Relaxed structures: I-43d Bi4Ge3O12(100) on I4/mmm K2HgO2(001)

1 cell of Bi4Ge3O12(100) on 8 of K2HgO2(001), with [001] along [1-10]; the film is strained by +4.2% and +4.2% in the plane and −1.7% along its normal. The learned potential PET-MAD placed the film on the substrate, for up to three pairs of terminations. DFT then relaxed up to 6 Å on each side of the interface, with the rest of the substrate held and the rest of the film rigid, and the same atoms of each slab alone.

The interface (28 Bi, 21 Ge, 24 Hg, 48 K and 132 O atoms), relaxed in r2SCAN+rVV10:
253
Lattice="7.7119 7.7119 0 -7.7119 7.7119 0 0 0 53.76" pbc="T T F"
K -1.921 1.931 6.781
K -5.777 5.787 6.781
K -1.921 5.787 6.781
K 1.935 5.787 6.781
K -5.777 9.643 6.781
K -1.921 9.643 6.781
K 1.935 9.643 6.781
K -1.921 13.499 6.781
O -3.848 3.859 7.202
O 0.008 3.859 7.202
O -7.704 7.715 7.202
O -3.848 7.715 7.202
O 0.008 7.715 7.202
O 3.864 7.715 7.202
O -3.848 11.571 7.202
O 0.008 11.571 7.202
Hg 0.004 0.003 9.177
Hg -3.852 3.859 9.177
Hg 0.004 3.859 9.177
Hg 3.86 3.859 9.177
Hg -3.852 7.715 9.177
Hg 0.004 7.715 9.177
Hg 3.86 7.715 9.177
Hg 0.004 11.571 9.177
O -0.005 3.855 11.148
O 3.851 3.855 11.148
O -3.861 7.711 11.148
O -0.005 7.711 11.148
O 3.851 7.711 11.148
O 7.707 7.711 11.148
O -0.005 11.567 11.148
O 3.851 11.567 11.148
K -1.928 1.928 11.533
K 1.928 1.928 11.533
K -5.784 5.784 11.533
K -1.928 5.784 11.533
K 1.928 5.784 11.533
K 5.784 5.784 11.533
K -1.928 9.64 11.533
K 1.928 9.64 11.533
K 0 0 13.772
K -3.856 3.856 13.772
K 0 3.856 13.772
K 3.856 3.856 13.772
K -3.856 7.712 13.772
K 0 7.712 13.772
K 3.856 7.712 13.772
K 0 11.568 13.772
O -1.928 1.928 14.163
O 1.928 1.928 14.163
O -5.784 5.784 14.163
O -1.928 5.784 14.163
O 1.928 5.784 14.163
O 5.784 5.784 14.163
O -1.928 9.64 14.163
O 1.928 9.64 14.163
Hg -1.928 1.928 16.15
Hg 1.928 1.928 16.15
Hg -5.784 5.784 16.15
Hg -1.928 5.784 16.15
Hg 1.928 5.784 16.15
Hg 5.784 5.784 16.15
Hg -1.928 9.64 16.15
Hg 1.928 9.64 16.15
O -1.928 1.928 18.136
O 1.928 1.928 18.136
O -5.784 5.784 18.136
O -1.928 5.784 18.136
O 1.928 5.784 18.136
O 5.784 5.784 18.136
O -1.928 9.64 18.136
O 1.928 9.64 18.136
K 0 0 18.527
K -3.856 3.856 18.527
K 0 3.856 18.527
K 3.856 3.856 18.527
K -3.856 7.712 18.527
K 0 7.712 18.527
K 3.856 7.712 18.527
K 0 11.568 18.527
K -1.928 1.928 20.766
K 1.928 1.928 20.766
K -5.784 5.784 20.766
K -1.928 5.784 20.766
K 1.928 5.784 20.766
K 5.784 5.784 20.766
K -1.928 9.64 20.766
K 1.928 9.64 20.766
O -3.866 3.895 21.046
O -3.865 11.546 21.043
O 0.007 3.855 21.135
O -0.03 7.71 21.14
O 3.854 7.704 21.139
O -0.002 11.577 21.063
O 7.702 7.714 21.194
O -3.939 7.706 21.756
Hg -3.902 3.94 23.009
Hg -3.835 11.47 23.007
Hg 0.027 11.471 23.028
Hg 0.024 3.89 23.107
Hg 0.038 7.679 23.117
Hg 3.927 7.652 23.109
Hg -7.638 7.763 23.147
Hg -3.966 7.674 23.718
O -3.903 3.947 24.964
O -3.787 11.379 24.953
O 0.052 11.374 24.975
O -0.004 3.887 25.067
O 4.03 7.646 25.069
O 0.103 7.655 25.077
O -7.486 7.834 25.12
K -2.103 2.16 25.164
K 1.807 13.249 25.525
K 2.017 9.549 25.621
K -1.774 9.583 25.586
K -2.022 13.095 25.628
K 2.034 5.788 25.724
K 1.951 2.344 25.841
K -1.767 5.741 25.832
O -3.917 7.666 25.756
Bi 7.207 8.027 27.257
O -0.25 13.637 27.463
Bi -4.257 7.673 27.947
O -6.369 8.466 27.956
O -1.704 10.694 28.034
O 3.133 4.39 28.107
O -5.165 5.743 28.174
O -2.291 6.499 28.314
Ge 0.897 13.231 28.697
Ge -3.145 11.349 28.845
O 3.209 7.773 28.992
O 0.402 6.294 29.12
O 0.959 11.539 29.178
O 6.191 8.347 29.277
Bi -0.214 9.828 29.327
Bi 2.407 5.824 29.676
Ge -1.292 6.243 29.685
O -3.611 9.88 29.688
O -2.531 12.749 29.694
Ge 4.613 8.234 29.946
O 0.425 14.19 30.107
O -1.658 4.761 30.607
O -4.549 7.443 30.638
O 4.597 9.858 30.701
Bi -0.649 2.844 30.803
O -1.508 7.602 30.86
Bi 3.235 11.511 30.871
O 1.258 3.977 31.199
Ge -6.135 7.084 31.289
O 4.527 7.098 31.345
O 1.793 9.992 31.336
O -0.919 10.309 31.372
Bi -3.174 8.894 31.508
Bi -1.985 13.037 31.694
O 4.029 4.064 32.064
O -6.859 8.452 32.102
O 1.802 13.263 32.146
Ge 2.346 4.187 32.548
Ge 0.476 9.982 32.487
O -1.074 2.845 32.894
O 3.699 11.418 32.956
O 1.987 5.788 33.222
O 0.623 8.378 33.218
Bi -0.62 6.57 33.394
Bi 3.232 7.597 33.396
O 2.161 2.966 33.788
Ge -2.549 3.223 33.802
O 4.898 6.227 33.817
O -2.288 7.937 33.83
O 0.452 11.201 33.773
Bi 0.796 1.294 34.209
Bi 1.819 12.864 34.212
O -5.107 7.767 34.386
O 0.01 14.107 34.378
O -2.156 4.714 34.664
O 4.776 9.441 34.663
Ge -3.511 8.06 35.09
Ge -1.589 13.816 35.077
O -0.149 6.604 35.496
O 2.761 7.558 35.501
O -3.282 9.651 35.816
O -1.814 12.226 35.807
Bi 3.234 3.756 35.982
Bi -0.618 10.414 35.978
O 1.529 2.451 36.383
O -3.318 6.865 36.37
Ge 1.304 7.082 36.375
O 5.935 7.298 36.357
O 1.09 11.711 36.388
Bi -2.022 5.155 36.77
Bi 4.639 9.003 36.771
O -1.258 2.49 36.931
O -3.841 3.963 36.942
O 0.827 8.539 37.248
O 1.78 5.627 37.254
Ge 0.331 2.263 37.661
Ge 2.282 11.901 37.671
O -1.057 10.551 38.082
O -4.043 11.323 38.088
O 0.623 0.666 38.364
O -5.725 5.788 38.367
Bi -4.48 7.597 38.542
Bi -0.62 14.282 38.539
O 0.452 3.49 38.919
O 2.161 10.678 38.933
Ge -2.549 10.935 38.947
O -2.814 6.227 38.962
O 5.424 7.937 38.975
Bi 1.819 5.152 39.357
Bi 0.796 9.006 39.354
O 0.01 6.395 39.523
O 2.605 7.767 39.532
O -2.936 9.441 39.809
O -2.156 12.426 39.809
Ge -1.588 6.172 40.224
Ge 4.212 8.024 40.232
O -5.056 7.662 40.615
O -0.169 14.323 40.67
O 4.364 9.582 40.982
Bi 3.155 11.509 40.985
Bi -0.547 2.758 41.167
O -1.765 4.741 41.264
O 1.295 10.423 41.306
O 4.39 6.858 41.547
O 1.013 4.246 41.635
Ge -6.485 7.157 41.608
O -1.861 7.3 41.571
Bi -3.208 9.104 41.913
Bi -2.03 12.792 41.88
O 0.954 1.227 42.104
O 3.818 3.907 42.08
O -5.522 5.652 42.105
O -1.355 10.232 42.058
Ge 0.277 10.168 42.74
Ge 2.286 4.312 42.912
O 3.341 11.009 43.042
O -1.228 2.675 43.219
Bi 2.966 8.06 43.329
Bi -1.207 5.974 43.406
O 0.827 8.639 43.391
O 0.357 14.559 43.359
O 2.321 5.949 43.552
O 0.216 11.569 43.773
Ge -2.851 3.015 43.922
O 2.01 3.064 44.063
Bi 1.699 13.039 44.109
Bi 0.774 1.283 44.222
O -2.307 7.674 44.156
O -4.999 7.87 44.361
O -2.569 4.703 44.456
O 4.392 9.267 44.744
Ge -3.575 7.727 45.34
O -3.48 7.585 46.968

The strained slab of I-43d Bi4Ge3O12(100) alone (28 Bi, 21 Ge and 84 O atoms), relaxed in r2SCAN+rVV10:
133
Lattice="7.7119 7.7119 0 -7.7119 7.7119 0 0 0 33.6" pbc="T T F"
Bi 6.908 7.972 6.953
O -2.42 10.969 6.993
O -0.531 13.628 7.097
O -6.741 8.392 7.793
Bi -4.763 7.41 7.942
Bi -1.079 9.745 8.04
O 2.723 4.336 8.194
O 2.11 13.192 8.237
O -2.608 6.796 8.316
Ge -3.342 11.553 8.393
Ge 0.366 13.019 8.451
O 3.055 7.728 8.682
O 0.101 11.313 8.734
O 0.128 6.26 8.791
O 5.975 8.322 8.779
O -2.468 12.801 9.223
O -2.88 9.95 9.262
Bi 2.07 5.928 9.516
Ge -1.492 6.24 9.501
Ge 4.451 8.174 9.616
O 0.056 13.981 9.949
O -4.949 7.665 10.046
O -1.856 4.678 10.27
O 4.523 9.767 10.411
Bi -0.751 2.815 10.495
Bi 3.16 11.456 10.586
O -1.551 7.46 10.827
Ge -6.363 7.051 10.912
O 1.041 4.022 10.969
O 4.506 7.054 11.007
O 1.65 10.064 11.031
Bi -2.966 9.017 11.33
Bi -2.058 12.943 11.297
O 3.847 4.01 11.512
O -1.236 10.24 11.523
O 0.67 0.689 11.791
O 1.914 13.36 11.819
Ge 2.249 4.165 12.228
Ge 0.368 9.956 12.194
O -1.108 2.829 12.581
O 3.679 11.391 12.649
O 1.971 5.773 12.918
O 0.607 8.363 12.914
Bi -0.636 6.554 13.09
Bi 3.215 7.582 13.092
O 2.145 2.95 13.484
Ge -2.565 3.208 13.498
O 4.882 6.212 13.513
O -2.304 7.922 13.526
O 0.436 11.186 13.469
Bi 0.78 1.279 13.905
Bi 1.803 12.849 13.908
O -5.123 7.752 14.082
O -0.006 14.092 14.074
O -2.172 4.699 14.36
O 4.76 9.426 14.36
Ge -3.527 8.045 14.786
Ge -1.605 13.801 14.773
O -0.165 6.588 15.192
O 2.745 7.543 15.197
O -3.298 9.636 15.512
O -1.83 12.211 15.503
Bi 3.218 3.74 15.678
Bi -0.634 10.398 15.674
O 1.512 2.436 16.078
O -3.334 6.85 16.066
Ge 1.288 7.066 16.071
O 5.918 7.283 16.053
O 1.074 11.696 16.084
Bi -2.038 5.14 16.466
Bi 4.623 8.988 16.467
O -1.274 2.475 16.627
O -3.857 3.947 16.638
O 0.811 8.523 16.944
O 1.763 5.612 16.95
Ge 0.315 2.248 17.357
Ge 2.266 11.886 17.367
O -1.073 10.536 17.778
O -4.059 11.308 17.784
O 0.607 0.651 18.06
O -5.741 5.773 18.063
Bi -4.496 7.582 18.238
Bi -0.636 14.266 18.235
O 0.436 3.474 18.615
O 2.145 10.662 18.629
Ge -2.565 10.919 18.643
O -2.83 6.212 18.658
O 5.408 7.922 18.671
Bi 1.803 5.137 19.053
Bi 0.78 8.991 19.05
O -0.006 6.38 19.219
O 2.589 7.752 19.228
O -2.952 9.426 19.505
O -2.172 12.41 19.505
Ge -1.605 6.157 19.92
Ge 4.196 8.008 19.928
O -5.072 7.646 20.311
O -0.185 14.308 20.366
O 4.348 9.566 20.678
Bi 3.139 11.494 20.681
Bi -0.563 2.742 20.863
O -1.781 4.725 20.961
O 1.279 10.408 21.002
O 4.374 6.843 21.243
O 0.997 4.231 21.331
Ge -6.501 7.141 21.304
O -1.877 7.284 21.267
Bi -3.224 9.089 21.609
Bi -2.046 12.777 21.576
O 0.937 1.212 21.8
O 3.802 3.892 21.776
O -5.538 5.637 21.8
O -1.372 10.217 21.754
Ge 0.261 10.152 22.436
Ge 2.27 4.296 22.608
O 3.324 10.993 22.738
O -1.244 2.659 22.915
Bi 2.95 8.044 23.025
Bi -1.223 5.959 23.102
O 0.811 8.624 23.087
O 0.341 14.544 23.055
O 2.305 5.934 23.248
O 0.2 11.554 23.469
Ge -2.867 3 23.618
O 1.994 3.049 23.759
Bi 1.683 13.024 23.805
Bi 0.757 1.268 23.918
O -2.323 7.659 23.852
O -5.015 7.854 24.057
O -2.585 4.688 24.152
O 4.376 9.251 24.44
Ge -3.591 7.712 25.036
O -3.496 7.57 26.664
